Relaxed structures: P63/mmc GaS(0001) on F-43m BeS(111)B

4 cells of GaS(0001) on 4 of BeS(111)B, with [1-210] along [10-1]; the film is strained by −3.9% and −3.9% in the plane and +2.4% along its normal. The learned potential PET-MAD placed the film on the substrate, for up to three pairs of terminations. DFT then relaxed up to 6 Å on each side of the interface, with the rest of the substrate held and the rest of the film rigid, and the same atoms of each slab alone.

The interface (32 Be, 24 Ga and 56 S atoms), relaxed in r2SCAN+rVV10:
112
Lattice="6.8798 0 0 -3.4399 5.9581 0 0 0 57.6" pbc="T T F"
Be 1.721 1.104 7.121
Be 0.097 3.919 7.12
Be 3.347 3.92 7.121
S -0.061 1.952 7.206
S 3.503 1.951 7.206
S -1.717 4.966 7.226
S 1.722 5.04 7.206
Be -0.001 1.982 9.308
Be 3.446 1.982 9.308
Be 1.723 4.965 9.307
Be -1.718 4.963 9.397
S -0.001 0.001 10.041
S 3.446 0 10.041
S 1.723 2.977 10.047
S 5.162 2.973 10.042
Be 0 0 12.141
Be 3.44 0 12.141
Be -1.72 2.979 12.141
Be 1.72 2.979 12.141
S 1.72 0.993 12.843
S 5.16 0.993 12.843
S 0 3.972 12.843
S 3.44 3.972 12.843
Be 1.72 0.993 14.949
Be 5.16 0.993 14.949
Be 0 3.972 14.949
Be 3.44 3.972 14.949
S 0 1.986 15.651
S 3.44 1.986 15.651
S -1.72 4.965 15.651
S 1.72 4.965 15.651
Be 0 1.986 17.758
Be 3.44 1.986 17.758
Be -1.72 4.965 17.758
Be 1.72 4.965 17.758
S 0 0 18.46
S 3.44 0 18.46
S -1.72 2.979 18.46
S 1.72 2.979 18.46
Be 0 0 20.566
Be 3.44 0 20.566
Be -1.72 2.979 20.566
Be 1.72 2.979 20.566
S 1.72 0.993 21.269
S 5.16 0.993 21.269
S 0 3.972 21.269
S 3.44 3.972 21.269
Be 1.714 0.994 23.372
Be 5.158 0.994 23.372
Be -0.004 3.97 23.372
Be 3.436 3.972 23.361
S 3.436 1.985 24.043
S -1.723 4.965 24.043
S 1.715 4.966 24.043
S -0.004 1.986 24.153
Be 3.433 1.898 26.121
Be -1.65 5.009 26.122
Be 1.637 5.009 26.121
Be -0.008 1.986 26.282
S 3.433 0 26.917
S 1.771 3.013 26.929
S 5.093 3.013 26.931
S 3.433 5.89 26.931
Be 3.431 3.972 27.73
S 1.699 0.996 29.912
S 5.153 0.996 29.912
S -0.014 3.963 29.912
S 3.427 3.971 29.971
Ga 3.426 1.933 31.058
Ga -0.014 1.985 31.061
Ga -1.688 4.99 31.059
Ga 1.661 4.99 31.058
Ga -0.013 1.984 33.488
Ga 3.426 1.986 33.494
Ga -1.734 4.963 33.494
Ga 1.708 4.963 33.494
S 1.706 0.992 34.632
S 5.146 0.992 34.632
S -0.013 3.971 34.632
S 3.426 3.971 34.632
S -0.014 1.98 37.844
S 3.426 1.98 37.844
S -1.733 4.959 37.844
S 1.706 4.959 37.844
Ga 1.707 0.987 38.983
Ga 5.146 0.987 38.983
Ga -0.013 3.966 38.983
Ga 3.426 3.966 38.983
Ga 1.707 0.99 41.418
Ga 5.147 0.99 41.418
Ga -0.013 3.969 41.418
Ga 3.427 3.969 41.418
S -0.013 1.983 42.559
S 3.427 1.983 42.559
S -1.733 4.962 42.559
S 1.707 4.962 42.559
S 1.709 0.99 45.765
S 5.149 0.99 45.765
S -0.011 3.969 45.765
S 3.429 3.969 45.765
Ga -0.01 1.984 46.902
Ga 3.43 1.984 46.902
Ga -1.73 4.963 46.902
Ga 1.71 4.963 46.902
Ga -0.011 1.984 49.339
Ga 3.429 1.984 49.339
Ga -1.731 4.963 49.339
Ga 1.709 4.963 49.339
S 1.708 0.991 50.482
S 5.148 0.991 50.482
S -0.012 3.971 50.482
S 3.428 3.971 50.482

The strained slab of P63/mmc GaS(0001) alone (24 Ga and 24 S atoms), relaxed in r2SCAN+rVV10:
48
Lattice="6.8798 0 0 -3.4399 5.9581 0 0 0 33.6" pbc="T T F"
S 1.703 0.992 6.521
S 5.141 0.991 6.521
S -0.017 3.971 6.521
S 3.421 3.97 6.518
Ga -0.017 1.984 7.662
Ga 3.423 1.985 7.663
Ga -1.738 4.963 7.662
Ga 1.704 4.963 7.664
Ga -0.014 1.983 10.097
Ga 3.426 1.982 10.098
Ga -1.734 4.962 10.098
Ga 1.706 4.961 10.099
S 1.705 0.991 11.233
S 5.145 0.991 11.233
S -0.015 3.97 11.233
S 3.425 3.97 11.233
S -0.015 1.979 14.445
S 3.425 1.979 14.445
S -1.735 4.958 14.445
S 1.705 4.958 14.445
Ga 1.705 0.986 15.584
Ga 5.145 0.986 15.584
Ga -0.015 3.965 15.584
Ga 3.425 3.965 15.584
Ga 1.705 0.989 18.019
Ga 5.145 0.989 18.019
Ga -0.015 3.968 18.019
Ga 3.425 3.968 18.019
S -0.015 1.982 19.16
S 3.425 1.982 19.16
S -1.735 4.961 19.16
S 1.705 4.961 19.16
S 1.707 0.989 22.366
S 5.147 0.989 22.366
S -0.012 3.968 22.366
S 3.427 3.968 22.366
Ga -0.011 1.983 23.503
Ga 3.429 1.983 23.503
Ga -1.731 4.963 23.503
Ga 1.709 4.963 23.503
Ga -0.013 1.983 25.94
Ga 3.427 1.983 25.94
Ga -1.733 4.962 25.94
Ga 1.707 4.962 25.94
S 1.707 0.99 27.082
S 5.147 0.99 27.082
S -0.013 3.97 27.082
S 3.427 3.97 27.082

The interface (32 Be, 24 Ga and 56 S atoms), relaxed in r2SCAN+rVV10:
112
Lattice="6.8798 0 0 -3.4399 5.9581 0 0 0 60.48" pbc="T T F"
S 3.459 2.033 7.062
Be 3.447 1.997 8.935
Be 0.004 2.036 9.662
Be -1.67 4.938 9.664
Be 1.678 4.935 9.661
S 3.445 0.038 9.933
S 1.755 2.959 9.946
S 5.135 2.96 9.945
S -3.435 5.955 9.876
Be -1.714 2.978 12.096
Be 1.723 2.978 12.096
Be -3.437 5.956 12.114
Be 0.004 5.957 12.09
S 1.722 0.99 12.753
S 5.165 0.99 12.753
S 0.005 3.972 12.764
S 3.444 3.972 12.755
Be 1.72 0.993 14.879
Be 5.16 0.993 14.879
Be 0 3.972 14.879
Be 3.44 3.972 14.879
S 0 1.986 15.581
S 3.44 1.986 15.581
S -1.72 4.965 15.581
S 1.72 4.965 15.581
Be 0 1.986 17.688
Be 3.44 1.986 17.688
Be -1.72 4.965 17.688
Be 1.72 4.965 17.688
S 0 0 18.39
S 3.44 0 18.39
S -1.72 2.979 18.39
S 1.72 2.979 18.39
Be 0 0 20.497
Be 3.44 0 20.497
Be -1.72 2.979 20.497
Be 1.72 2.979 20.497
S 1.72 0.993 21.199
S 5.16 0.993 21.199
S 0 3.972 21.199
S 3.44 3.972 21.199
Be 1.72 0.993 23.305
Be 5.16 0.993 23.305
Be 0 3.972 23.305
Be 3.44 3.972 23.305
S 0 1.986 24.007
S 3.44 1.986 24.007
S -1.72 4.965 24.007
S 1.72 4.965 24.007
Be -0.003 1.965 26.118
Be 3.437 1.985 26.106
Be -1.74 4.975 26.118
Be 1.734 4.974 26.118
S -1.707 2.988 26.815
S 1.701 2.987 26.814
S -0.003 5.939 26.815
S 3.436 5.957 26.784
Be 3.434 0.43 28.847
Be 2.087 2.762 28.847
Be 4.78 2.762 28.846
Be 3.433 5.957 28.899
S 1.696 0.982 29.672
S 5.17 0.983 29.672
S 3.433 3.99 29.672
S 1.652 2.981 32.87
S 5.107 2.979 32.871
S -0.059 5.946 32.871
S 3.38 5.954 32.877
Ga -0.061 1.982 34.015
Ga 3.379 1.983 33.996
Ga -1.78 4.961 34.014
Ga 1.66 4.962 34.016
Ga -0.061 1.981 36.444
Ga 3.379 1.981 36.436
Ga -1.781 4.96 36.444
Ga 1.659 4.96 36.445
S 1.659 2.974 37.58
S 5.099 2.974 37.58
S -0.061 5.953 37.58
S 3.379 5.953 37.58
S -0.065 1.979 40.792
S 3.375 1.979 40.792
S -1.785 4.957 40.792
S 1.655 4.957 40.792
Ga 1.655 2.972 41.932
Ga 5.095 2.972 41.932
Ga -0.065 5.951 41.932
Ga 3.375 5.951 41.932
Ga 1.658 2.972 44.366
Ga 5.098 2.972 44.366
Ga -0.062 5.951 44.366
Ga 3.378 5.951 44.366
S -0.063 1.98 45.507
S 3.377 1.98 45.507
S -1.782 4.958 45.507
S 1.657 4.958 45.507
S 1.659 2.971 48.713
S 5.099 2.971 48.713
S -0.061 5.95 48.713
S 3.379 5.95 48.713
Ga -0.059 1.977 49.85
Ga 3.381 1.977 49.85
Ga -1.779 4.956 49.85
Ga 1.661 4.956 49.85
Ga -0.06 1.978 52.287
Ga 3.38 1.978 52.287
Ga -1.78 4.957 52.287
Ga 1.66 4.957 52.287
S 1.66 2.972 53.43
S 5.1 2.972 53.43
S -0.06 5.951 53.43
S 3.38 5.951 53.43
